Relaxed structures from a DFT study of an O vacancy near the interface of amorphous HfO2 on amorphous InGaZn4O7

They can include metastable forms and reference structures, such as a clean host or a free molecule. Learned potentials proposed many of the starting structures, and made any amorphous part.

A reaction's end (Ga11H2Hf40In11O156Zn44), relaxed in r2SCAN:
264
Lattice="11 0 0 0 11 0 0 0 26.5684" pbc="T T T"
O 4.379 8.597 0.121
O 2.937 6.444 0.638
O 10.942 7.091 0.555
In 1.443 2.506 0.828
O 6.755 8.944 0.905
O 9.686 9.467 0.896
Zn 0.108 10.776 1.036
Zn 7.303 7.079 1.091
O 6.146 5.526 1.318
Zn 5.876 1.766 1.423
O 1.266 4.463 1.448
Zn 2.825 8.339 1.414
O 1.841 9.951 1.376
O 5.151 10.949 1.523
In 7.957 10.487 1.589
O 10.819 1.55 2.02
Zn 4.391 5.981 1.956
Zn 3.294 0.031 2.109
Zn 10.119 7.884 2.164
O 7.755 1.408 2.331
O 2.582 1.822 2.454
Zn 5.495 9.105 2.472
O 5.355 3.223 2.557
O 8.867 4.097 2.634
Zn 6.889 4.331 2.685
Ga 9.259 2.334 2.764
O 8.378 7.206 2.767
O 4.19 7.776 2.85
Zn 1.429 5.147 3.197
O 3.408 5.383 3.582
O 0.062 6.472 3.624
O 6.994 9.909 3.58
Zn 0.942 1.786 3.71
In 3.691 3.179 3.708
O 10.173 9.143 3.905
O 3.919 10.576 3.99
In 9.016 5.655 4.098
Zn 5.738 0.18 4.379
O 1.672 3.484 4.409
Zn 8.133 8.594 4.389
O 9.885 1.851 4.511
O 2.13 8.322 4.508
O 7.08 4.807 4.617
Ga 3.568 7.011 4.575
Ga 0.346 7.929 4.73
Zn 10.018 10.911 4.698
O 5.001 2.016 4.985
O 1.155 0.23 5.077
Ga 2.666 9.999 5.132
Zn 6.331 3.304 5.458
O 8.233 7.139 5.637
O 5.021 7.332 5.663
O 10.013 4.91 5.843
Zn 1.009 4.636 5.886
Zn 9.49 3.025 6.107
Zn 6.489 6.088 6.074
O 8.833 10.401 6.15
O 2.349 6.054 6.198
O 5.943 10.814 6.414
O 0.048 7.892 6.534
Ga 1.064 1.272 6.645
Zn 4.571 1.285 6.699
Zn 5.34 8.924 6.711
O 7.706 2.358 6.791
O 5.298 4.462 6.828
O 3.254 9.393 6.811
O 0.397 2.947 6.898
Ga 7.616 0.449 7.016
O 2.766 1.017 7.284
In 9.425 6.518 7.289
Zn 10.183 9.539 7.302
Zn 3.672 5.271 7.441
Zn 1.99 7.638 7.448
O 10.995 0.284 7.776
O 7.6 5.438 7.914
O 6.362 8.242 8.284
O 5.067 2.018 8.44
In 6.494 3.596 8.386
Ga 2.664 10.387 8.4
O 9.343 8.352 8.646
Zn 0.588 3.845 8.669
O 10.623 5.522 8.723
O 1.42 9.051 8.73
O 2.54 4.171 8.832
O 3.442 6.866 8.779
O 7.541 0.184 8.876
Zn 3.216 2.382 9.181
Zn 5.657 0.47 9.432
Zn 4.671 8.235 9.361
Ga 0.282 0.833 9.533
O 4.192 10.095 9.468
In 6.77 6.349 9.581
O 2.132 0.731 9.754
In 7.713 9.222 9.834
O 10.858 2.547 9.89
O 5.255 4.913 9.967
In 10.909 8.754 10.126
O 7.211 3.079 10.377
In 3.177 5.53 10.402
Ga 10.325 5.836 10.489
O 10.319 10.716 10.566
Zn 7.998 1.331 10.681
O 6.153 7.938 10.801
O 8.432 5.901 10.858
O 0.741 7.012 10.917
H 5.492 0.678 11.037
O 3.793 2.395 11.107
Zn 5.469 3.438 11.339
In 3.583 0.18 11.409
O 9.124 8.475 11.368
O 7.522 10.668 11.545
Zn 8.487 4.068 11.668
Zn 10.874 2.627 11.826
O 10.515 4.566 11.794
O 3.814 6.927 12.045
Zn 2.167 8.025 12.027
O 2.028 9.916 11.997
O 9.055 2.051 12.217
O 2.27 4.769 12.189
Zn 9.283 10.274 12.21
H 4.987 9.549 12.317
Zn 2.577 2.86 12.462
Zn 8.329 7.14 12.505
Ga 5.263 8.01 12.521
Zn 0.578 5.599 13.12
Zn 6.324 10.935 13.083
O 1.016 1.794 13.168
O 5.172 4.098 13.17
O 4.402 0.601 13.394
Zn 3.644 5.35 13.492
O 6.569 7.07 13.454
Zn 1.103 10.808 13.486
O 8.248 4.274 13.653
O 1.424 7.375 13.677
O 10.251 10.046 13.822
O 6.714 1.769 13.892
Ga 8.412 2.433 13.934
O 9.657 6.692 13.871
Zn 6.506 5.106 14.108
O 3.056 2.92 14.383
Zn 10.737 8.212 14.362
O 7.178 9.682 14.365
O 4.51 8.454 14.644
Hf 4.964 2.338 14.723
O 0.044 4.374 14.717
Zn 4.092 10.398 14.921
O 2.103 10.083 15.044
Hf 1.198 2.796 15.124
O 9.41 1.562 15.192
O 3.168 5.923 15.294
Hf 2.577 7.872 15.335
Hf 9.34 5.336 15.376
Hf 8.821 10.412 15.39
Hf 6.59 7.957 15.519
O 7.343 6.004 15.694
O 5.28 3.93 15.947
O 4.834 0.857 16.136
O 0.686 7.848 16.119
O 8.548 8.407 16.104
O 0.816 1.344 16.339
O 8.294 3.808 16.253
O 7.654 0.488 16.633
O 10.38 10.016 16.566
O 2.058 3.585 16.81
O 5.303 6.59 16.97
O 5.915 9.15 17.014
Hf 1.379 10.434 17.041
Hf 3.569 4.911 17.059
O 2.95 8.866 17.136
O 9.834 6.069 17.188
Hf 8.87 2.118 17.256
Hf 6.705 4.727 17.413
Hf 10.193 8.068 17.481
Hf 5.927 0.135 17.744
O 10.333 3.536 18.086
Hf 4.494 7.99 18.18
O 2.194 0.703 18.326
O 7.325 2.867 18.332
O 10.184 1.004 18.381
Hf 1.046 2.325 18.408
O 3.017 6.327 18.369
O 4.944 4.282 18.459
O 0.458 9.38 18.638
O 7.703 5.856 18.776
O 8.821 8.681 18.932
O 4.756 9.928 18.969
O 7.482 0.278 19.11
O 5.148 1.53 19.242
Hf 9.614 5.146 19.207
O 2.313 3.808 19.304
O 0.297 6.847 19.328
Hf 9.35 10.633 19.636
O 5.636 7.449 19.823
Hf 4.199 3.245 20.062
Hf 1.841 5.663 20.133
Hf 7.678 7.696 20.29
Hf 7.22 2.017 20.387
O 8.687 3.652 20.394
Hf 1.083 8.771 20.429
O 0.662 1.988 20.463
Hf 4.363 10.99 20.58
O 10.968 4.69 20.747
O 2.726 7.563 20.719
O 2.421 10.291 20.667
O 8.994 1.147 20.908
O 8.989 6.41 20.951
O 5.9 3.468 21.103
O 10.881 10.335 21.068
O 3.366 1.694 21.197
O 3.59 5.009 21.224
O 8.351 9.518 21.313
O 6.157 0.532 21.47
Hf 10.099 2.753 21.524
Hf 4.696 7.359 21.678
Hf 1.594 0.759 21.841
O 4.738 9.432 21.877
O 10.962 7.95 22.072
O 6.727 7.961 22.155
O 1.405 5.89 22.339
Hf 10.194 5.895 22.508
O 7.764 2.505 22.68
O 5.741 5.887 22.673
Hf 6.613 10.016 22.708
O 10.837 1.144 22.938
O 1.692 3.164 22.888
Hf 9.922 9.857 22.887
Hf 6.512 4.06 23.001
Hf 2.912 4.595 23.138
O 1.539 9.698 23.059
O 10.289 3.924 23.195
O 3.6 7.343 23.391
O 8.271 5.465 23.457
Hf 1.565 7.675 23.462
O 4.603 3.45 23.63
O 8.293 10.863 23.578
O 2.366 0.944 23.801
O 8.864 8.228 23.777
Hf 7.107 7.065 24.098
O 5.71 0.571 24.249
Hf 0.504 2.444 24.486
O 10.965 6.702 24.488
O 6.08 8.881 24.503
Hf 7.734 1.488 24.646
O 2.458 5.662 24.823
O 10.728 9.709 24.816
Hf 4.045 1.847 24.855
Zn 9.117 4.122 24.904
O 7.167 3.561 24.996
Hf 1.816 10.399 25.046
O 9.524 2.079 25.104
O 5.603 6.095 25.267
O 2.108 8.372 25.304
O 2.372 2.919 25.544
Hf 3.914 7.133 25.469
O 10.964 4.096 25.725
Hf 9.844 8.082 25.654
O 3.649 0.009 25.789
O 8.18 6.991 25.916
O 0.795 0.891 26.056
Hf 5.551 10.168 26.054
O 7.267 0.38 26.327
Zn 5.886 4.372 26.28
O 5.075 2.583 26.384
Hf 1.081 5.634 26.375

A reaction's end (Ga11H2Hf40In11O156Zn44), relaxed in r2SCAN:
264
Lattice="11 0 0 0 11 0 0 0 26.5684" pbc="T T T"
O 4.408 8.597 0.089
O 10.944 7.111 0.541
O 2.966 6.447 0.631
In 1.468 2.532 0.856
O 6.759 8.972 0.929
O 9.712 9.49 0.873
Zn 7.326 7.113 1.118
Zn 0.121 10.809 1.059
O 1.899 9.992 1.22
O 6.162 5.556 1.297
Zn 2.882 8.369 1.42
Zn 5.87 1.8 1.469
O 1.268 4.494 1.467
O 5.165 10.978 1.5
In 7.981 10.508 1.604
O 10.832 1.584 2.007
Zn 4.413 5.991 1.987
Zn 3.31 0.058 2.118
Zn 10.145 7.909 2.186
O 7.772 1.456 2.274
O 2.602 1.844 2.475
Zn 5.517 9.146 2.534
O 5.331 3.278 2.551
O 8.863 4.14 2.652
Zn 6.885 4.364 2.7
Ga 9.266 2.377 2.763
O 8.394 7.263 2.778
O 4.204 7.802 2.85
Zn 1.432 5.186 3.224
O 3.417 5.422 3.604
O 0.074 6.529 3.632
O 7.018 9.972 3.585
Zn 0.946 1.841 3.716
In 3.7 3.214 3.764
O 10.222 9.191 3.904
O 3.962 10.563 3.975
In 9.005 5.712 4.119
Zn 5.755 0.232 4.413
O 1.669 3.533 4.423
O 9.912 1.887 4.499
O 2.153 8.371 4.538
Zn 8.171 8.695 4.459
O 7.051 4.88 4.616
Ga 3.569 7.042 4.61
Zn 10.079 10.954 4.718
Ga 0.369 7.97 4.763
O 5.01 2.053 5.028
O 1.237 0.299 5.069
Ga 2.711 10.039 5.159
Zn 6.348 3.36 5.494
O 8.229 7.203 5.667
O 5.015 7.396 5.703
Zn 1.012 4.693 5.908
O 10.013 4.966 5.859
Zn 9.518 3.068 6.101
Zn 6.483 6.14 6.09
O 8.824 10.4 6.102
O 2.352 6.115 6.221
O 5.957 10.84 6.426
Ga 1.146 1.347 6.621
O 0.06 7.943 6.574
Zn 4.646 1.33 6.78
O 7.731 2.419 6.759
Zn 5.312 8.975 6.772
O 0.415 2.989 6.913
O 5.312 4.501 6.881
O 3.24 9.49 6.892
Ga 7.64 0.509 6.97
In 9.418 6.566 7.319
Zn 10.127 9.557 7.321
O 2.816 1.128 7.389
Zn 3.668 5.314 7.442
Zn 1.949 7.682 7.526
O 0.059 0.278 7.679
O 7.584 5.555 7.985
In 6.569 3.659 8.421
O 5.166 2.037 8.546
O 6.253 8.371 8.45
Ga 2.606 10.473 8.464
Zn 0.563 3.88 8.691
O 10.672 5.601 8.738
O 9.326 8.408 8.73
O 7.638 0.287 8.81
O 3.422 6.919 8.826
O 2.527 4.17 8.86
O 1.442 9.084 8.879
Zn 3.26 2.399 9.144
Ga 0.128 0.938 9.397
Zn 4.528 8.369 9.486
Zn 5.69 0.527 9.607
In 6.675 6.484 9.626
O 4.101 10.283 9.693
O 1.946 0.847 9.789
O 10.559 2.605 9.791
In 7.651 9.361 9.832
O 5.274 4.934 10.063
In 10.848 8.898 10.229
In 3.204 5.519 10.4
O 10.094 10.857 10.417
Zn 8.147 1.368 10.506
O 7.291 3.135 10.478
Ga 10.247 5.886 10.47
O 8.392 6.127 10.897
O 5.917 8.002 10.984
O 3.93 2.218 11.09
O 0.458 7.127 11.132
O 6.754 10.978 11.179
Zn 5.505 3.423 11.374
In 3.154 0.214 11.484
O 8.882 8.863 11.513
Zn 10.703 2.591 11.739
Zn 8.365 4.274 11.661
O 10.368 4.527 11.736
H 4.697 9.408 11.801
O 1.687 9.827 12.019
O 2.16 4.704 12.122
O 3.653 6.819 12.144
Zn 2.018 7.945 12.139
O 9.057 1.573 12.349
Zn 2.538 2.84 12.266
Zn 9.383 10.605 12.252
H 4.367 9.535 12.472
Zn 8.369 7.341 12.551
Ga 5.197 7.629 12.678
O 1.01 1.756 12.914
Zn 0.47 5.495 13.089
Zn 6.336 10.989 13.062
O 5.135 4.049 13.218
O 4.344 0.459 13.338
O 6.66 6.918 13.496
O 8.253 4.14 13.619
Zn 3.472 5.133 13.566
Zn 1.038 10.783 13.707
O 1.388 7.169 13.799
O 6.658 1.755 13.947
O 9.608 6.633 13.913
O 10.204 9.954 13.883
Ga 8.398 2.323 13.957
Zn 6.53 4.992 14.104
O 2.99 2.906 14.25
O 7.142 9.644 14.264
Zn 10.74 8.129 14.373
O 4.564 8.27 14.461
Hf 4.876 2.287 14.71
O 10.966 4.234 14.653
O 2.243 9.716 14.93
Zn 4.129 10.269 14.92
Hf 1.141 2.623 14.961
O 9.433 1.534 15.258
Hf 9.323 5.222 15.378
O 3.114 5.715 15.397
Hf 2.569 7.684 15.415
Hf 8.758 10.332 15.376
Hf 6.567 7.851 15.531
O 1.016 0.798 15.574
O 7.324 5.892 15.7
O 5.137 3.787 16.035
O 4.746 0.782 16.103
O 8.472 8.356 16.104
O 0.69 7.899 16.192
O 8.224 3.722 16.256
O 7.546 0.487 16.52
O 10.278 9.955 16.611
O 1.9 3.279 16.733
O 5.367 6.637 16.947
O 5.81 9.169 16.901
Hf 1.336 10.265 16.892
Hf 3.403 4.644 17.142
O 9.844 6.021 17.148
O 2.947 8.793 17.168
Hf 8.754 2.042 17.298
Hf 6.657 4.72 17.424
Hf 10.137 8.019 17.512
Hf 5.883 0.121 17.694
O 2.003 0.694 18.066
O 10.288 3.502 18.082
Hf 4.494 7.943 18.187
O 10.234 1.005 18.282
O 2.986 6.263 18.281
O 7.285 2.926 18.389
Hf 0.958 2.301 18.5
O 4.916 4.306 18.497
O 0.361 9.39 18.667
O 7.711 5.842 18.758
O 8.75 8.693 18.896
O 7.583 0.394 18.97
O 4.819 9.886 18.978
O 2.362 3.828 19.138
O 5.106 1.504 19.192
Hf 9.608 5.119 19.201
O 0.283 6.846 19.287
Hf 9.406 10.614 19.597
O 5.659 7.425 19.819
Hf 4.216 3.235 20.089
Hf 1.855 5.679 20.081
Hf 7.688 7.698 20.303
Hf 7.264 2.032 20.389
O 8.707 3.671 20.421
Hf 1.11 8.791 20.406
O 0.718 1.992 20.494
O 2.781 7.568 20.601
O 2.435 10.32 20.581
Hf 4.391 10.982 20.564
O 0.019 4.664 20.699
O 9.057 1.161 20.845
O 9.024 6.421 20.936
O 5.911 3.454 21.098
O 10.923 10.363 21.069
O 3.385 1.678 21.21
O 3.551 4.962 21.183
O 8.394 9.533 21.266
O 6.208 0.516 21.401
Hf 10.126 2.767 21.55
Hf 4.715 7.4 21.672
Hf 1.63 0.72 21.892
O 4.734 9.462 21.895
O 6.738 8.007 22.149
O 10.991 7.999 22.056
O 1.416 5.94 22.303
Hf 10.217 5.925 22.513
O 7.796 2.524 22.645
O 5.763 5.899 22.596
Hf 6.621 10.056 22.728
O 10.859 1.166 22.93
O 1.711 3.2 22.914
Hf 9.927 9.877 22.87
Hf 6.542 4.087 22.994
O 1.657 9.726 23.044
Hf 2.922 4.638 23.131
O 10.305 3.967 23.182
O 8.282 5.497 23.444
O 3.594 7.308 23.36
Hf 1.566 7.71 23.474
O 8.315 10.901 23.542
O 4.62 3.489 23.62
O 2.356 0.98 23.838
O 8.872 8.264 23.762
Hf 7.126 7.094 24.098
O 5.751 0.592 24.198
Hf 0.549 2.443 24.508
O 10.955 6.725 24.462
O 6.101 8.903 24.492
Hf 7.752 1.504 24.658
O 2.446 5.673 24.82
O 10.786 9.695 24.764
Hf 4.079 1.886 24.858
Zn 9.156 4.135 24.899
O 7.205 3.582 24.972
O 9.552 2.096 25.079
Hf 1.868 10.411 25.107
O 5.618 6.088 25.212
O 2.135 8.369 25.304
Hf 3.924 7.124 25.466
O 2.42 2.928 25.583
O 0 4.106 25.718
Hf 9.854 8.115 25.66
O 3.709 0.032 25.758
O 8.18 7.037 25.909
O 0.811 0.91 26.053
Hf 5.587 10.173 26.072
O 7.327 0.348 26.287
Zn 5.933 4.392 26.283
O 5.156 2.581 26.36
Hf 1.099 5.651 26.401

A reaction's end (Ga11H2Hf40In11O156Zn44), relaxed in r2SCAN:
264
Lattice="11 0 0 0 11 0 0 0 26.5684" pbc="T T T"
O 4.407 8.597 0.088
O 10.943 7.111 0.541
O 2.965 6.447 0.631
In 1.468 2.533 0.856
O 6.758 8.972 0.929
O 9.711 9.49 0.873
Zn 7.325 7.114 1.118
Zn 0.12 10.81 1.059
O 1.899 9.992 1.217
O 6.161 5.557 1.298
Zn 2.882 8.37 1.419
Zn 5.87 1.8 1.469
O 1.268 4.494 1.466
O 5.165 10.978 1.5
In 7.98 10.508 1.605
O 10.832 1.585 2.007
Zn 4.412 5.991 1.986
Zn 3.31 0.059 2.117
Zn 10.145 7.909 2.187
O 7.771 1.457 2.275
O 2.602 1.844 2.474
Zn 5.516 9.146 2.534
O 5.331 3.278 2.552
O 8.863 4.14 2.652
Zn 6.885 4.364 2.7
Ga 9.266 2.377 2.763
O 8.393 7.263 2.778
O 4.203 7.802 2.849
Zn 1.431 5.186 3.224
O 3.417 5.422 3.604
O 0.074 6.529 3.631
O 7.018 9.972 3.585
Zn 0.946 1.841 3.716
In 3.7 3.214 3.764
O 10.222 9.191 3.904
O 3.962 10.563 3.974
In 9.005 5.713 4.119
Zn 5.755 0.233 4.413
O 1.669 3.534 4.423
O 9.912 1.888 4.499
O 2.153 8.371 4.538
Zn 8.171 8.695 4.459
O 7.051 4.88 4.616
Ga 3.568 7.042 4.61
Zn 10.078 10.955 4.718
Ga 0.369 7.97 4.763
O 5.009 2.053 5.028
O 1.237 0.299 5.069
Ga 2.711 10.039 5.159
Zn 6.347 3.36 5.494
O 8.228 7.203 5.667
O 5.015 7.396 5.703
Zn 1.012 4.693 5.908
O 10.013 4.966 5.859
Zn 9.518 3.068 6.101
Zn 6.482 6.141 6.09
O 8.824 10.4 6.102
O 2.352 6.114 6.221
O 5.957 10.84 6.426
Ga 1.146 1.348 6.621
O 0.06 7.943 6.574
Zn 4.646 1.33 6.78
O 7.731 2.419 6.759
Zn 5.311 8.975 6.772
O 0.415 2.989 6.913
O 5.312 4.501 6.881
O 3.24 9.491 6.892
Ga 7.64 0.509 6.97
In 9.418 6.566 7.319
Zn 10.127 9.558 7.321
O 2.816 1.129 7.389
Zn 3.668 5.314 7.442
Zn 1.949 7.682 7.527
O 0.06 0.278 7.679
O 7.584 5.555 7.985
In 6.569 3.659 8.421
O 5.167 2.037 8.546
O 6.253 8.372 8.45
Ga 2.606 10.473 8.464
Zn 0.562 3.879 8.691
O 10.672 5.601 8.737
O 9.326 8.408 8.73
O 7.638 0.287 8.81
O 3.422 6.919 8.826
O 2.527 4.169 8.86
O 1.442 9.084 8.879
Zn 3.26 2.399 9.143
Ga 0.128 0.938 9.397
Zn 4.527 8.369 9.486
Zn 5.69 0.527 9.607
In 6.675 6.483 9.626
O 4.101 10.283 9.693
O 1.946 0.847 9.789
O 10.559 2.605 9.791
In 7.651 9.361 9.832
O 5.274 4.934 10.063
In 10.848 8.897 10.229
In 3.204 5.519 10.4
O 10.093 10.857 10.416
Zn 8.148 1.367 10.506
O 7.292 3.135 10.477
Ga 10.247 5.886 10.47
O 8.392 6.127 10.897
O 5.917 8.002 10.983
O 3.93 2.218 11.09
O 0.459 7.127 11.131
O 6.754 10.978 11.179
Zn 5.505 3.423 11.374
In 3.155 0.214 11.484
O 8.882 8.862 11.513
Zn 10.703 2.591 11.739
Zn 8.365 4.274 11.661
O 10.369 4.527 11.735
H 4.702 9.409 11.801
O 1.688 9.828 12.019
O 2.161 4.704 12.121
O 3.653 6.819 12.144
Zn 2.017 7.945 12.139
O 9.057 1.573 12.349
Zn 2.539 2.84 12.266
Zn 9.382 10.605 12.252
H 4.368 9.535 12.47
Zn 8.368 7.34 12.551
Ga 5.197 7.629 12.677
O 1.011 1.756 12.913
Zn 0.47 5.495 13.089
Zn 6.336 10.989 13.061
O 5.135 4.048 13.218
O 4.345 0.46 13.338
O 6.661 6.918 13.496
O 8.253 4.14 13.619
Zn 3.472 5.133 13.566
Zn 1.039 10.783 13.707
O 1.387 7.169 13.799
O 6.659 1.755 13.947
O 9.608 6.633 13.913
O 10.204 9.954 13.883
Ga 8.399 2.323 13.957
Zn 6.53 4.991 14.104
O 2.991 2.906 14.25
O 7.141 9.644 14.264
Zn 10.739 8.129 14.373
O 4.564 8.27 14.461
Hf 4.875 2.287 14.71
O 10.966 4.234 14.653
O 2.243 9.716 14.93
Zn 4.13 10.269 14.919
Hf 1.141 2.623 14.961
O 9.432 1.534 15.258
Hf 9.322 5.222 15.378
O 3.114 5.715 15.397
Hf 2.568 7.684 15.414
Hf 8.758 10.333 15.376
Hf 6.567 7.851 15.531
O 1.016 0.798 15.573
O 7.324 5.892 15.7
O 5.137 3.787 16.035
O 4.746 0.782 16.103
O 8.472 8.356 16.104
O 0.689 7.9 16.192
O 8.223 3.722 16.257
O 7.545 0.487 16.52
O 10.278 9.955 16.611
O 1.9 3.279 16.732
O 5.367 6.636 16.947
O 5.81 9.169 16.901
Hf 1.336 10.264 16.892
Hf 3.403 4.644 17.142
O 9.843 6.021 17.148
O 2.947 8.792 17.168
Hf 8.754 2.042 17.298
Hf 6.657 4.72 17.424
Hf 10.137 8.019 17.512
Hf 5.882 0.121 17.694
O 2.003 0.693 18.066
O 10.288 3.502 18.083
Hf 4.494 7.943 18.186
O 10.234 1.005 18.282
O 2.986 6.262 18.281
O 7.285 2.927 18.39
Hf 0.958 2.301 18.499
O 4.916 4.306 18.497
O 0.361 9.389 18.667
O 7.711 5.842 18.758
O 8.75 8.693 18.897
O 7.583 0.395 18.97
O 4.819 9.886 18.978
O 2.362 3.828 19.137
O 5.105 1.504 19.192
Hf 9.608 5.119 19.201
O 0.283 6.846 19.287
Hf 9.406 10.614 19.598
O 5.658 7.424 19.82
Hf 4.216 3.235 20.088
Hf 1.855 5.678 20.081
Hf 7.688 7.698 20.302
Hf 7.264 2.033 20.389
O 8.707 3.672 20.422
Hf 1.109 8.791 20.405
O 0.719 1.991 20.493
O 2.78 7.568 20.601
O 2.435 10.32 20.582
Hf 4.391 10.982 20.564
O 0.02 4.663 20.698
O 9.057 1.162 20.845
O 9.024 6.421 20.936
O 5.911 3.455 21.098
O 10.922 10.362 21.069
O 3.385 1.678 21.211
O 3.55 4.961 21.183
O 8.393 9.533 21.266
O 6.208 0.516 21.4
Hf 10.127 2.767 21.549
Hf 4.715 7.4 21.673
Hf 1.63 0.72 21.892
O 4.734 9.462 21.895
O 6.738 8.006 22.149
O 10.991 7.999 22.056
O 1.415 5.939 22.304
Hf 10.216 5.926 22.513
O 7.794 2.523 22.646
O 5.763 5.899 22.597
Hf 6.622 10.055 22.727
O 10.858 1.166 22.93
O 1.708 3.198 22.912
Hf 9.928 9.877 22.87
Hf 6.54 4.087 22.995
O 1.656 9.726 23.045
Hf 2.919 4.636 23.13
O 10.304 3.967 23.182
O 8.282 5.497 23.445
O 3.594 7.309 23.36
Hf 1.566 7.709 23.474
O 8.315 10.901 23.543
O 4.619 3.488 23.62
O 2.356 0.979 23.838
O 8.872 8.264 23.761
Hf 7.126 7.094 24.098
O 5.75 0.593 24.199
Hf 0.547 2.442 24.509
O 10.955 6.725 24.462
O 6.101 8.903 24.492
Hf 7.751 1.504 24.657
O 2.446 5.673 24.819
O 10.785 9.696 24.764
Hf 4.079 1.885 24.859
Zn 9.155 4.135 24.899
O 7.204 3.582 24.973
O 9.552 2.096 25.079
Hf 1.867 10.411 25.108
O 5.618 6.088 25.212
O 2.134 8.369 25.304
Hf 3.924 7.123 25.466
O 2.419 2.928 25.581
O 0 4.106 25.718
Hf 9.854 8.115 25.66
O 3.708 0.032 25.759
O 8.18 7.037 25.909
O 0.81 0.911 26.053
Hf 5.587 10.173 26.072
O 7.327 0.348 26.287
Zn 5.933 4.392 26.284
O 5.154 2.582 26.36
Hf 1.099 5.651 26.4
